Relaxed structures: amorphous SiO2/HfO2 with an oxide layer of 75% Gd and 25% Sc

Each slab has the added oxide between SiO2 below and HfO2 above. Learned potentials melted, quenched and relaxed it. DFT then relaxed only its middle, for up to 12 steps.

A slab (Gd6Hf24O108Sc2Si24), relaxed in r2SCAN:
164
Lattice="10.5 0 0 0 10.5 0 0 0 29" pbc="T T F"
O 7.79 6.24 5.271
O 4.939 6.402 5.323
O 10.41 6.859 5.261
O 6.233 4.165 5.496
O 9.533 4.225 5.601
O 2.525 7.428 5.646
O 0.733 9.463 5.632
O 2.498 0.951 5.811
Si 6.339 5.727 5.826
O 10.414 1.648 5.918
O 7.831 2.153 5.893
Si 9.263 5.832 5.854
Si 0.988 7.881 5.981
O 5.089 1.95 6.055
Si 1.001 0.464 6.259
Si 9.294 2.764 6.327
Si 6.422 2.822 6.364
Si 3.802 6.824 6.438
Si 3.625 1.691 6.723
O 2.949 3.075 7.209
O 6.349 5.993 7.433
O 4.55 7.909 7.403
O 3.467 5.588 7.471
O 9.305 6.053 7.478
O 0.857 7.606 7.584
O 1.061 4.887 7.821
O 0.977 0.293 7.865
O 7.126 8.416 7.908
O 3.947 0.714 7.956
O 9.174 3.035 7.95
O 6.599 3.22 7.95
Si 2.572 4.368 8.084
Si 5.906 7.375 8.138
Si 0.24 6.236 8.214
O 9.079 9.995 8.596
O 6.504 0.295 8.701
Si 7.905 3.385 8.928
Si 7.565 9.588 8.927
Si 0.074 10.269 9.095
Si 4.917 0.333 9.205
O 2.982 4.307 9.632
O 7.975 4.905 9.595
O 5.51 7.181 9.671
O 0.19 6.261 9.8
O 0.707 8.98 9.836
O 4.562 9.489 9.964
O 4.774 1.66 10.247
O 0.009 0.906 10.255
O 8.012 2.752 10.496
O 7.575 9.113 10.479
Si 4.536 7.876 10.822
O 2.89 8.12 11.049
Si 8.172 4.412 11.138
Si 3.253 4.931 11.128
Si 1.389 8.572 11.245
O 2.178 1.758 11.299
Si 0.365 5.91 11.358
O 4.201 6.173 11.405
Si 3.739 2.055 11.479
Si 0.844 0.908 11.626
O 1.716 5.1 11.707
O 3.978 3.633 11.84
O 9.557 5.007 11.775
O 0.51 7.404 12.029
Si 6.99 9.119 12.006
Sc 6.55 2.083 12.145
O 5.528 8.372 12.055
O 7.014 4.338 12.216
O 1.285 9.922 12.165
O 6.858 0.186 12.473
O 4.418 1.294 12.697
O 10.357 1.464 12.779
O 8.01 8.377 13.022
O 6.439 2.534 14.057
Gd 5.838 4.774 14.177
Si 0.136 1.381 14.381
Gd 5.185 0.855 14.61
O 1.51 2.172 14.622
Gd 9.061 8.726 14.808
O 3.868 4.267 14.954
O 5.682 6.773 14.972
O 0.249 10.354 14.971
O 9.381 2.093 15.135
O 4.174 9.351 15.287
O 7.085 10.067 15.412
Hf 2.464 3.376 15.85
O 0.598 4.636 15.84
O 7.716 4.82 15.799
O 0.416 7.561 15.79
Gd 2.056 9.146 15.763
Hf 5.866 8.41 15.88
Hf 9.334 3.804 16.123
O 3.747 1.679 16.191
O 7.896 7.685 16.363
Hf 0.812 6.305 17.235
Gd 7.586 0.607 17.331
Hf 7.371 6.118 17.472
O 2.52 7.572 17.451
O 1.604 2.48 17.579
O 2.433 4.91 17.584
O 5.691 5.001 17.645
O 9.415 5.302 17.746
O 5.645 7.427 17.658
O 5.628 9.883 17.664
O 9.155 2.53 17.817
O 9.538 10.129 17.774
O 2.169 10.266 17.776
O 5.957 1.891 17.866
Hf 4.184 0.887 17.968
Sc 4.05 6.159 18.115
Hf 0.464 1.023 18.329
O 0.394 7.67 18.855
O 7.701 7.549 19.123
Gd 5.69 3.549 19.215
Hf 2.322 8.746 19.247
O 3.72 2.301 19.254
Hf 2.214 3.627 19.28
Hf 5.8 8.697 19.302
Hf 9.258 8.806 19.325
Hf 9.474 3.894 19.353
O 4.006 7.629 19.575
O 7.647 4.677 19.685
O 0.622 4.966 19.744
O 4.026 10.107 19.712
O 7.525 10.088 19.692
O 0.442 2.381 19.77
O 3.882 4.881 19.766
O 0.586 10.102 19.826
O 2.29 3.703 21.41
O 5.788 3.702 21.41
O 9.288 3.703 21.411
O 2.287 8.953 21.411
O 5.789 8.953 21.413
O 9.288 8.953 21.413
O 2.29 0.978 21.606
O 5.791 0.977 21.605
O 9.288 0.977 21.61
O 2.292 6.228 21.603
O 5.788 6.228 21.606
O 9.289 6.226 21.609
Hf 0.54 5.114 21.894
Hf 4.04 5.114 21.895
Hf 7.538 5.114 21.895
Hf 0.539 10.363 21.897
Hf 4.039 10.365 21.895
Hf 7.539 10.364 21.899
Hf 5.79 2.449 22.993
Hf 9.289 2.449 22.995
Hf 2.29 2.45 22.993
Hf 2.291 7.698 22.993
Hf 5.789 7.699 22.995
Hf 9.29 7.699 22.995
O 0.54 1.301 23.42
O 4.04 1.302 23.419
O 7.538 1.301 23.424
O 0.54 3.74 23.364
O 4.039 3.742 23.366
O 7.535 3.741 23.365
O 0.542 6.549 23.419
O 4.04 6.551 23.422
O 7.538 6.552 23.419
O 0.539 8.989 23.368
O 4.035 8.992 23.365
O 7.539 8.991 23.37

A slab (Gd6Hf24O108Sc2Si24), relaxed in r2SCAN:
164
Lattice="10.5 0 0 0 10.5 0 0 0 29" pbc="T T F"
O 8.519 3.264 5.326
O 7.074 5.351 5.255
O 4.987 6.878 5.415
O 9.658 9.838 5.446
O 0.181 1.954 5.594
O 0.359 4.674 5.607
O 10.15 7.222 5.618
O 5.812 2.971 5.693
O 3.707 4.437 5.73
O 2.232 6.563 5.685
O 7.643 7.976 5.696
Si 7.146 3.866 5.923
Si 6.57 6.749 5.905
Si 9.993 3.36 6.017
Si 3.713 6.039 6.078
Si 9.18 8.419 6.122
Si 0.029 0.477 6.246
Si 0.732 6.16 6.186
O 3.584 1.677 6.338
Si 4.358 3.107 6.427
O 1.559 10.446 6.454
Si 2.772 0.63 7.296
O 7.267 3.893 7.548
O 6.54 6.491 7.494
O 9.819 3.483 7.629
O 9.779 0.637 7.69
O 3.912 6.239 7.682
O 9.44 8.628 7.741
O 0.684 6.24 7.816
O 3.672 9.899 7.898
O 4.418 3.445 7.997
O 2.139 1.494 8.525
Si 8.556 4.02 8.503
Si 5.299 6.483 8.505
O 8.817 5.601 8.826
Si 9.726 9.904 8.767
O 5.138 7.95 9.134
Si 10.341 6.108 9.19
Si 3.87 8.961 9.188
O 2.448 8.266 9.382
Si 4.411 3.919 9.538
O 5.366 5.26 9.601
O 0.607 10.212 9.622
O 8.282 3.054 9.746
O 8.511 9.873 9.821
Si 1.34 1.175 9.916
O 0.02 7.505 10.028
O 2.986 4.298 10.235
O 0.513 4.986 10.169
O 0.154 2.153 10.367
O 4.85 2.606 10.423
O 4.241 9.825 10.491
Si 1.481 7.972 10.652
Si 9.201 2.563 10.99
O 2.466 1.385 11.108
Si 1.849 5.083 11.09
O 2.218 6.64 11.268
Si 8.173 10.156 11.376
Si 3.926 1.962 11.605
O 6.616 9.813 11.641
O 8.54 1.207 11.667
O 1.452 9.043 11.821
Si 5.036 9.796 11.888
O 9.238 3.711 12.069
O 8.914 9.143 12.407
O 4.614 0.751 12.475
O 1.663 4.616 12.651
O 3.772 3.054 12.781
O 4.583 8.653 12.956
Gd 2.231 8.938 13.768
Si 8.711 8.944 14.012
O 6.695 2.635 14.056
Gd 8.867 3.422 14.124
Si 1.782 5.362 14.143
Sc 5.022 3.706 14.22
O 2.03 6.915 14.312
Gd 2.166 2.263 14.386
O 0.035 2.191 14.515
O 7.762 7.678 14.463
Sc 5.677 7.793 14.508
O 8.152 10.371 14.601
O 10.138 8.664 14.749
O 0.292 5.065 14.789
O 5.425 5.708 14.815
O 3.047 4.612 14.893
O 1.853 0.179 15.001
Hf 6.544 1.046 15.336
O 4.528 1.976 15.304
O 5.657 9.669 15.432
Gd 10.208 0.406 15.761
Gd 9.573 6.491 15.838
O 8.296 4.729 15.921
O 4.328 7.718 16.128
O 8.198 1.94 16.165
O 2.275 2.87 16.548
Hf 4.38 5.765 16.558
O 5.038 3.88 17.178
O 5.809 0.93 17.303
Hf 4.02 2.147 17.279
Hf 4.756 9.347 17.299
Hf 8.652 3.396 17.426
O 9.963 9.756 17.581
O 3.296 0.201 17.721
O 10.349 2.542 17.735
O 10.065 5.189 17.778
O 2.65 5.533 17.766
O 5.962 5.971 17.916
Hf 1.334 3.833 18.045
O 6.336 9.292 18.452
O 7.388 2.683 18.816
O 3.992 7.883 18.823
O 2.424 2.523 19.028
Hf 5.888 4.153 19.062
O 8.66 7.675 19.174
Hf 6.42 0.778 19.332
O 4.92 2.348 19.262
O 0.814 7.555 19.409
Hf 9.869 9.329 19.371
Hf 2.664 6.608 19.508
Gd 6.384 7.371 19.549
Hf 2.807 0.723 19.643
Hf 9.791 6.087 19.569
O 7.927 5.149 19.904
O 1.108 4.999 19.959
O 1.115 10.277 20.027
O 8.157 10.355 20.024
O 4.512 5.246 20.051
O 4.63 10.411 20.08
O 2.823 1.136 21.658
O 6.328 1.133 21.658
O 9.825 1.136 21.661
O 2.822 6.387 21.66
O 6.327 6.383 21.655
O 9.828 6.384 21.655
O 6.326 3.856 21.848
O 2.826 3.857 21.855
O 9.827 3.856 21.857
O 2.825 9.109 21.857
O 6.327 9.105 21.851
O 9.825 9.107 21.852
Hf 1.076 4.972 22.144
Hf 4.576 4.971 22.139
Hf 8.076 4.97 22.138
Hf 1.074 10.223 22.144
Hf 4.576 10.221 22.14
Hf 8.076 10.223 22.142
Hf 2.826 2.385 23.244
Hf 6.326 2.385 23.241
Hf 9.825 2.385 23.248
Hf 2.825 7.635 23.245
Hf 6.326 7.633 23.241
Hf 9.825 7.634 23.241
O 1.075 1.09 23.619
O 4.575 1.088 23.613
O 8.076 1.09 23.617
O 1.073 6.34 23.618
O 4.578 6.337 23.614
O 8.077 6.339 23.611
O 1.076 3.533 23.671
O 4.577 3.53 23.666
O 8.072 3.533 23.668
O 1.073 8.783 23.669
O 4.576 8.78 23.668
O 8.074 8.781 23.668

A slab (Gd6Hf24O108Sc2Si24), relaxed in r2SCAN:
164
Lattice="10.5 0 0 0 10.5 0 0 0 29" pbc="T T F"
O 1.726 0.815 5.22
O 8.563 4.352 5.273
O 9.904 9.843 5.341
O 4.494 1.259 5.419
O 8.873 7.211 5.353
O 7.326 1.817 5.544
O 9.898 2.016 5.578
O 2.766 3.223 5.601
O 5.592 3.574 5.825
Si 0.227 0.651 5.882
Si 2.967 1.622 5.912
Si 8.208 5.837 5.929
O 6.58 5.995 5.882
Si 8.563 2.838 5.959
Si 5.797 2.002 6.087
O 1.761 5.754 6.106
Si 9.53 8.482 6.168
Si 2.728 4.519 6.555
Si 5.654 4.928 6.69
O 0.451 7.987 6.722
O 4.114 5.325 6.816
Si 1.43 6.865 7.257
O 8.553 8.902 7.382
O 0.432 0.506 7.498
O 2.876 1.287 7.506
O 8.64 5.703 7.5
O 8.455 3.114 7.573
O 5.712 1.647 7.657
O 4.434 9.646 7.847
O 2.737 7.598 7.887
O 2.188 3.916 7.97
O 6.353 4.644 8.137
Si 7.969 4.474 8.347
Si 5.35 0.323 8.539
Si 1.719 0.686 8.481
O 0.811 6.047 8.509
Si 3.371 8.782 8.698
O 6.681 10.021 8.8
Si 8.082 9.222 8.879
Si 1.733 4.874 9.22
O 2.193 9.793 9.164
O 1.262 1.598 9.731
O 3.157 5.538 9.669
O 9.4 9.76 9.705
O 7.691 7.909 9.773
O 8.007 4.824 9.94
O 4.792 0.533 10.041
O 3.881 8.127 10.111
O 0.976 4.352 10.499
O 5.461 6.088 10.61
Si 3.915 6.531 10.659
Si 6.84 5.317 11.026
Si 10.109 9.181 11.082
O 0.603 7.891 11.164
Si 0.875 1.515 11.33
Si 7.488 8.1 11.387
Si 5.359 0.024 11.516
O 6.241 9.123 11.601
O 0.68 10.333 11.552
O 9.901 2.092 11.727
O 6.398 3.978 11.747
O 7.509 6.545 11.943
Sc 2.464 8.877 11.915
O 6.278 1.243 12.023
O 3.024 6.742 12.008
O 8.819 8.811 12.038
Gd 0.785 5.741 12.157
O 2.014 1.99 12.314
O 4.021 10.249 12.385
Si 6.386 2.712 12.782
Si 9.496 2.717 13.2
O 7.883 2.729 13.385
O 10.157 4.211 13.359
O 5.107 2.846 13.708
O 1.925 9.057 13.735
Gd 3.42 1.491 13.949
O 0.754 6.633 14.22
O 10.085 1.833 14.43
O 5.05 7.348 14.799
Si 1.314 8.041 14.836
Gd 9.1 6.748 15.409
O 10.468 8.653 15.48
Sc 3.719 6.214 15.579
O 4.519 0.584 15.665
O 1.991 1.445 15.741
Gd 0.431 3.526 15.787
Gd 5.648 9.11 15.808
O 2.463 4.638 15.915
O 2.469 7.795 15.948
Gd 0.082 0.291 16.047
O 8.929 4.621 16.111
O 7.712 8.249 16.058
Hf 3.338 0.932 17.24
O 9.637 2.057 17.339
O 4.183 9.43 17.548
O 4.048 2.871 17.624
O 4.059 6.329 17.578
O 9.331 6.637 17.626
O 1.607 9.944 17.724
O 1.387 3.092 17.768
O 6.803 6.33 17.842
O 9.296 9.93 17.78
O 6.976 2.847 17.883
Hf 7.979 4.671 17.897
O 6.742 9.945 17.855
Hf 2.75 4.53 18.049
O 1.536 6.321 17.991
Hf 2.711 8.051 18.102
Hf 8.05 8.188 18.137
Hf 8.052 1.083 18.288
O 4.263 0.973 19.155
Hf 5.363 2.825 19.249
O 9.492 4.508 19.159
Hf 0.205 2.737 19.329
Hf 0.078 6.348 19.316
Hf 5.375 6.283 19.313
Hf 5.311 9.768 19.345
Hf 0.211 9.914 19.361
O 4.228 4.583 19.482
O 4.168 7.995 19.559
O 9.491 8.148 19.589
O 9.374 1.122 19.736
O 6.718 8.106 19.739
O 1.473 8.192 19.739
O 1.4 1.112 19.794
O 6.671 1.112 19.819
O 1.456 4.554 19.81
O 6.719 4.606 19.753
O 0.294 2.849 21.422
O 5.544 2.849 21.428
O 0.292 6.351 21.423
O 5.542 6.352 21.428
O 0.291 9.849 21.423
O 5.54 9.85 21.429
O 2.823 2.85 21.622
O 8.071 2.851 21.625
O 2.821 6.35 21.622
O 8.069 6.353 21.626
O 2.819 9.85 21.623
O 8.069 9.851 21.626
Hf 1.709 1.101 21.906
Hf 6.958 1.101 21.914
Hf 1.71 4.598 21.907
Hf 6.959 4.601 21.912
Hf 1.707 8.1 21.907
Hf 6.956 8.101 21.915
Hf 4.294 2.849 23.012
Hf 9.547 2.85 23.01
Hf 4.292 6.349 23.012
Hf 9.545 6.351 23.01
Hf 4.292 9.85 23.013
Hf 9.545 9.85 23.01
O 0.34 1.101 23.378
O 3.147 1.101 23.435
O 5.589 1.1 23.385
O 8.4 1.101 23.438
O 0.341 4.598 23.378
O 3.148 4.6 23.436
O 5.589 4.599 23.382
O 8.401 4.603 23.438
O 0.34 8.101 23.381
O 3.147 8.1 23.434
O 5.588 8.1 23.387
O 8.4 8.102 23.439

A slab (Gd6Hf24O108Sc2Si24), relaxed in r2SCAN:
164
Lattice="10.5 0 0 0 10.5 0 0 0 29" pbc="T T F"
O 9.453 1.031 5.315
O 2.692 1.472 5.327
O 0.976 9.902 5.307
O 3.265 4.152 5.55
O 9.105 8.671 5.514
O 3.424 9.337 5.5
O 4.354 6.725 5.573
O 8.498 3.562 5.697
Si 9.963 10.041 5.827
O 0.69 3.065 5.945
Si 2.359 10.477 5.922
O 5.934 4.643 5.985
O 8.193 6.123 6.04
Si 9.647 2.476 6.11
Si 2.338 2.895 6.078
Si 4.397 5.188 6.188
Si 4.208 8.184 6.32
Si 7.524 4.675 6.425
Si 8.807 7.499 6.647
O 5.645 8.907 6.599
O 9.979 10.101 7.449
O 10.143 7.243 7.51
O 2.252 0.192 7.554
O 2.799 2.696 7.634
O 9.347 2.107 7.673
O 3.351 7.867 7.673
O 7.481 0.161 7.8
O 3.961 5.355 7.756
O 7.769 8.031 7.754
Si 6.704 9.219 7.784
O 7.533 4.379 8.011
Si 9.003 0.622 8.23
Si 2.952 1.328 8.499
Si 3.072 6.487 8.509
O 1.5 6.109 8.642
O 4.458 0.77 8.762
Si 0.189 6.975 9.009
O 5.843 9.128 9.176
Si 6.908 4.415 9.545
O 9.474 0.697 9.757
O 2.155 1.558 9.841
O 5.287 4.213 9.867
O 9.75 6.077 9.936
O 0.582 8.326 9.859
Si 5.331 10.48 9.9
O 3.632 6.336 10.039
O 6.718 0.708 10.302
O 7.634 3.161 10.293
O 7.241 5.801 10.276
Si 4.125 4.96 10.762
O 2.843 3.9 11.015
Si 8.58 6.358 11.056
Si 7.173 1.945 11.245
Si 2.085 2.455 11.174
Si 9.911 1.048 11.262
O 8.411 7.951 11.274
O 4.614 10.288 11.332
Si 0.815 8.86 11.369
O 2.265 9.546 11.442
O 0.467 2.282 11.499
O 10.323 10.088 11.88
O 8.498 1.33 12.037
O 4.696 5.442 12.218
O 2.861 1.585 12.291
O 6.052 2.219 12.307
Si 3.287 10.495 12.261
O 8.838 5.551 12.41
O 0.725 7.668 12.453
Gd 7.676 9.238 12.725
O 5.874 8.006 13.037
Si 5.277 6.55 13.369
O 3.382 10.197 13.821
Gd 5.829 3.561 13.922
O 6.442 5.633 14.017
Si 0.335 7.643 14.043
O 9.203 7.974 14.136
O 3.991 6.663 14.407
O 3.773 3.389 14.541
Gd 8.653 5.434 14.534
O 8.281 3.24 14.574
O 0.468 6.119 14.663
O 1.234 8.644 14.916
O 7.919 10.371 14.914
Gd 2.437 4.963 15.161
Gd 3.432 8.567 15.415
Gd 3.286 1.532 15.48
Hf 7.971 1.693 15.723
O 1.421 3.143 15.831
O 6.124 2.594 15.852
Sc 8.371 8.575 15.93
O 4.76 10.264 15.908
O 7.429 6.836 16.109
O 9.559 1.642 17.057
O 2.163 5.42 17.326
O 9.86 8.331 17.334
O 1.812 1.153 17.446
O 4.779 4.928 17.406
O 4.733 8.149 17.414
O 4.42 1.614 17.533
O 10.093 4.902 17.5
O 2.013 8.359 17.527
O 7.068 1.256 17.606
Hf 0.523 3.015 17.575
O 7.278 4.697 17.625
Hf 6.088 6.533 17.634
O 7.22 8.869 17.56
Hf 5.625 10.184 17.655
Hf 5.803 3.182 17.861
Hf 0.607 6.684 17.894
Sc 0.715 9.99 17.886
Hf 3.317 4.968 19.003
Hf 3.118 1.432 19.062
Hf 8.424 1.373 19.108
Hf 8.621 4.845 19.063
Hf 3.347 8.292 19.081
Hf 8.461 8.501 19.111
O 4.291 10.12 19.137
O 9.618 10.212 19.118
O 9.598 3.059 19.213
O 1.801 3.163 19.242
O 4.33 3.234 19.334
O 4.413 6.595 19.337
O 9.631 6.689 19.281
O 7.121 6.735 19.366
O 7.061 3.053 19.53
O 1.82 6.662 19.525
O 1.826 10.139 19.551
O 7.097 10.169 19.614
O 2.968 1.408 21.162
O 8.219 1.408 21.163
O 2.967 4.902 21.16
O 8.217 4.904 21.165
O 2.966 8.407 21.157
O 8.215 8.406 21.163
O 0.44 1.411 21.358
O 5.69 1.403 21.352
O 0.438 4.906 21.356
O 5.689 4.9 21.357
O 0.438 8.407 21.358
O 5.688 8.402 21.354
Hf 1.557 3.159 21.646
Hf 6.807 3.152 21.645
Hf 1.552 6.656 21.641
Hf 6.803 6.652 21.645
Hf 1.554 10.158 21.644
Hf 6.805 10.153 21.644
Hf 4.222 1.402 22.745
Hf 9.47 1.407 22.749
Hf 4.219 4.9 22.746
Hf 9.47 4.905 22.749
Hf 4.216 8.401 22.743
Hf 9.467 8.405 22.748
O 2.926 3.156 23.121
O 8.176 3.156 23.121
O 2.922 6.657 23.113
O 8.172 6.659 23.12
O 2.924 10.153 23.117
O 8.173 10.156 23.12
O 5.369 3.149 23.17
O 0.118 3.159 23.174
O 0.114 6.655 23.17
O 5.363 6.65 23.169
O 0.115 10.157 23.169
O 5.366 10.152 23.167

A slab (Gd6Hf24O108Sc2Si24), relaxed in r2SCAN:
164
Lattice="10.5 0 0 0 10.5 0 0 0 29" pbc="T T F"
O 9.097 1.572 5.136
O 8.231 4.339 5.224
O 7.171 6.848 5.226
O 8.261 9.441 5.281
O 0.413 10.182 5.525
Si 9.341 0.075 5.787
Si 8.939 3.014 5.927
O 5.529 4.785 5.896
Si 7.1 5.345 5.906
Si 7.196 8.347 5.913
O 5.653 8.899 5.931
O 3.192 10.084 5.877
O 5.599 0.946 6.11
O 2.897 3.779 6.349
O 10.487 3.394 6.438
Si 4.717 10.113 6.497
Si 1.708 10.411 6.508
O 1.726 1.472 6.947
O 7.702 2.66 6.951
Si 1.526 3.075 7.012
Si 4.393 4.19 6.954
Si 6.295 1.896 7.248
O 9.164 0.213 7.404
O 7.702 8.119 7.443
O 7.541 5.536 7.466
O 5.116 2.912 7.65
O 1.435 9.415 7.765
O 4.487 10.1 8.106
O 4.138 5.215 8.187
O 6.744 0.899 8.44
Si 7.386 6.855 8.409
O 1.603 3.578 8.545
Si 8.28 0.438 8.725
O 5.848 6.997 8.908
O 9.028 1.846 9.207
Si 1.513 9.239 9.35
Si 4.964 5.753 9.477
O 8.415 7.001 9.615
Si 4.421 9.863 9.716
O 9.299 4.657 9.814
O 0.778 7.888 9.873
O 3.026 9.038 9.877
O 8.197 9.888 9.934
O 0.721 10.467 10.098
Si 9.271 3.066 10.181
Si 1.599 3.562 10.162
O 5.85 4.551 10.207
O 5.705 9.152 10.373
O 4.14 0.712 10.551
O 1.686 5.109 10.589
O 3.988 6.374 10.574
Si 8.887 5.961 10.733
O 2.826 2.788 10.835
O 0.26 2.862 10.795
O 7.978 3.048 11.198
Si 7.07 9.64 11.16
Si 6.809 4.218 11.49
Si 2.809 5.817 11.528
Si 0.7 7.624 11.463
Si 0.512 0.115 11.72
Si 3.269 1.472 11.665
O 7.676 5.563 11.719
O 9.994 6.592 11.72
O 6.705 0.497 11.929
O 1.939 0.685 12.227
O 2.044 7.105 12.167
O 7.693 8.609 12.234
O 0.375 9.019 12.266
O 9.719 0.717 12.436
O 3.347 4.853 12.634
O 6.256 3.677 12.883
O 4.078 1.721 13.043
Gd 7.85 1.742 13.148
Gd 9.073 8.967 13.865
Gd 4.686 4.709 14.193
O 8.089 0.17 14.803
O 9.044 5.677 14.819
Hf 3.973 1.251 14.947
O 8.586 2.942 15.111
O 0.611 4.088 15.22
O 5.47 6.455 15.296
Si 9.494 4.252 15.423
O 2.869 5.523 15.493
O 3.775 9.795 15.479
O 3.999 3.15 15.593
O 5.818 1.1 15.721
O 0.284 8.561 15.675
O 8.076 8.16 15.822
O 2.152 1.373 15.856
Gd 6.054 9.264 15.919
Gd 0.901 6.469 16.109
Hf 2.163 3.528 16.334
Sc 7.646 1.497 16.364
Gd 7.381 6.111 16.469
Hf 1.969 9.84 16.553
O 9.375 4.645 17.027
Hf 4.17 6.296 17.004
O 2.505 7.726 17.195
O 5.598 7.82 17.428
Hf 9.287 8.848 17.366
O 0.081 10.383 17.411
O 5.672 4.978 17.549
O 7.647 10.267 17.555
O 2.623 4.924 17.798
O 7.625 2.952 17.913
O 0.917 3.141 17.983
O 0.125 7.233 18.224
O 2.413 10.396 18.306
O 8.006 7.209 18.42
Hf 9.504 3.404 18.688
O 4.164 3.123 19.083
Hf 6.033 3.663 19.143
O 4.048 6.764 19.122
O 9.433 1.444 19.349
Hf 2.167 7.206 19.283
Hf 0.71 0.174 19.367
Sc 5.982 7.289 19.379
O 9.366 9.266 19.45
Hf 2.369 3.653 19.538
Hf 7.764 0.207 19.621
O 9.363 5.038 19.751
Hf 9.331 6.959 19.846
O 6.621 1.83 20.032
O 1.465 1.925 20.105
O 6.465 5.375 20.077
O 1.514 5.478 20.081
O 1.345 8.819 20.099
O 6.625 9.053 20.082
O 2.755 0.154 21.682
O 8.007 0.162 21.689
O 2.757 3.658 21.684
O 8.007 3.652 21.689
O 2.756 7.156 21.688
O 8.006 7.156 21.688
O 0.228 0.156 21.878
O 5.479 0.158 21.878
O 0.229 3.658 21.88
O 5.479 3.655 21.882
O 0.228 7.157 21.881
O 5.48 7.156 21.883
Hf 1.343 1.907 22.164
Hf 6.596 1.907 22.174
Hf 1.344 5.407 22.17
Hf 6.593 5.405 22.172
Hf 1.344 8.907 22.168
Hf 6.593 8.908 22.169
Hf 4.007 0.155 23.268
Hf 9.259 0.156 23.273
Hf 4.007 3.654 23.27
Hf 9.259 3.655 23.273
Hf 4.008 7.155 23.271
Hf 9.258 7.156 23.272
O 2.713 1.907 23.637
O 2.713 5.407 23.645
O 7.964 5.408 23.645
O 2.713 8.91 23.643
O 7.964 8.91 23.643
O 5.154 1.904 23.696
O 7.964 1.909 23.652
O 10.407 1.905 23.693
O 5.155 5.405 23.696
O 10.405 5.406 23.696
O 5.154 8.906 23.694
O 10.405 8.906 23.696

A slab (Gd6Hf24O108Sc2Si24), relaxed in r2SCAN:
164
Lattice="10.5 0 0 0 10.5 0 0 0 29" pbc="T T F"
O 8.393 4.509 5.078
O 8.244 7.063 5.068
O 7.973 9.884 5.153
O 0.347 5.81 5.289
O 7.394 2.097 5.42
O 5.726 4.216 5.553
O 3.001 4.612 5.582
Si 9.213 5.822 5.604
O 9.852 1.128 5.756
Si 8.248 0.815 5.929
Si 7.237 3.66 5.857
Si 8.273 8.459 5.909
O 0.649 3.451 6
Si 1.443 4.853 6.093
O 4.195 2.248 6.189
Si 4.308 3.884 6.276
O 9.821 8.393 6.346
Si 0.405 1.994 6.636
O 1.873 1.411 6.887
O 9.158 5.789 7.231
O 1.326 9.439 7.156
Si 3.43 1.327 7.277
O 7.431 8.527 7.325
O 3.8 10.243 7.381
O 7.784 0.582 7.482
O 7.485 3.846 7.469
O 1.698 5.361 7.623
Si 0.031 8.687 7.749
O 4.382 4.26 7.88
O 3.086 7.684 7.943
O 10.147 2.132 8.032
Si 2.68 9.255 8.004
Si 8.338 4.94 8.327
Si 7.905 9.722 8.363
Si 1.965 6.646 8.562
O 0.535 7.417 8.619
O 3.798 1.893 8.749
O 9.495 9.501 8.693
Si 4.6 3.236 9.18
O 9.35 4.156 9.342
O 7.517 5.928 9.391
O 6.718 9.961 9.374
Si 9.805 2.604 9.53
O 2.381 9.588 9.549
O 6.04 2.584 9.607
O 2.46 6.155 10.006
O 5.111 6.485 10.139
O 8.51 1.813 10.169
O 0.611 2.357 10.437
O 4.062 4.094 10.453
Si 3.836 5.686 10.712
Si 6.66 6.515 10.688
Si 7.016 1.985 10.762
Si 6.208 9.556 10.828
O 4.622 9.504 10.973
Si 3.021 9.769 11.014
O 6.928 8.13 11.08
O 2.663 0.765 11.44
O 6.654 0.473 11.603
Si 1.421 1.806 11.762
O 2.448 8.609 11.987
O 6.801 2.84 12.086
O 6.775 5.792 12.108
O 3.656 6.113 12.295
O 2.119 3.036 12.511
O 0.399 0.993 12.686
Si 2.675 7.323 12.945
O 1.273 6.564 13.196
Hf 6.537 1.614 13.682
Gd 1.634 4.405 14.002
Gd 6.017 5.362 14.104
O 9.997 4.524 14.188
O 3.397 7.808 14.313
O 8.062 0.712 14.401
Gd 9.971 6.75 14.539
Gd 10.404 0.395 14.613
O 5.066 0.648 14.572
O 6.876 3.357 14.598
O 9.473 8.849 14.699
O 3.632 5.074 15.054
O 7.924 5.844 15.1
Hf 8.614 3.949 15.528
O 9.996 2.356 15.763
Sc 3.707 10.444 15.849
Gd 7.892 9.6 15.877
O 1.678 10.04 15.944
O 1.197 6.214 15.964
O 2.132 3.272 16.114
Sc 3.374 7.009 16.117
O 5.444 6.275 16.277
O 4.77 3.122 16.406
Si 3.521 4.105 16.38
O 4.536 8.847 16.681
O 9.553 10.431 17.041
O 9.698 4.7 17.193
O 7.471 3.438 17.261
Hf 0.547 2.694 17.387
O 7.089 8.08 17.415
O 6.821 0.551 17.578
Si 6.16 6.711 17.617
O 3.433 5.027 17.744
Hf 0.74 9.596 17.748
O 4.313 0.658 17.759
O 2.164 7.748 17.803
O 9.999 7.801 17.833
Hf 5.858 2.37 17.855
Hf 0.666 6.084 17.886
O 1.555 1.081 18.083
Hf 5.668 9.509 18.268
O 7.281 5.881 18.464
O 1.197 4.225 18.57
O 5.039 7.284 18.742
O 9.65 2.525 18.828
Hf 8.489 4.145 19.008
Gd 8.368 0.786 19.245
O 4.265 2.733 19.201
Hf 8.483 7.566 19.236
Hf 3.095 0.92 19.45
Hf 3.224 7.979 19.521
O 10.072 9.922 19.51
O 6.954 2.707 19.564
Hf 2.844 4.153 19.645
O 9.754 5.857 19.572
O 7.318 9.257 19.632
O 2.035 9.588 19.621
O 4.539 9.698 19.869
O 2.131 6.337 20.085
O 2.02 2.438 20.338
O 7.398 6.854 20.864
O 9.711 7.918 21.027
O 9.175 3.789 21.173
O 4.074 4.32 21.317
O 6.705 0.939 21.426
O 6.603 4.386 21.435
O 4.142 7.79 21.441
Hf 0 9.851 21.391
O 4.092 0.941 21.476
O 9.412 1.043 21.454
Hf 0.651 6.41 21.642
O 1.32 4.413 21.659
Hf 5.582 2.667 21.812
Hf 5.688 6.2 21.842
Hf 0.25 2.611 21.919
O 1.392 0.754 21.984
O 1.414 8.358 22.189
Hf 5.489 9.88 22.155
Hf 8.263 7.622 22.514
O 6.288 8.149 22.644
Hf 8.174 4.314 22.837
O 9.567 6.046 22.85
Hf 8.042 1 22.99
Hf 2.868 4.416 22.962
O 9.002 9.521 22.953
Hf 2.968 1.137 23.123
Hf 3.108 7.763 23.099
O 6.936 2.753 23.32
O 7.137 5.988 23.34
O 4.215 2.737 23.352
O 4.293 6.029 23.361
O 1.839 6.172 23.403
O 1.737 2.746 23.524
O 9.411 2.67 23.472
O 3.669 9.718 23.547
O 6.426 0.057 23.73
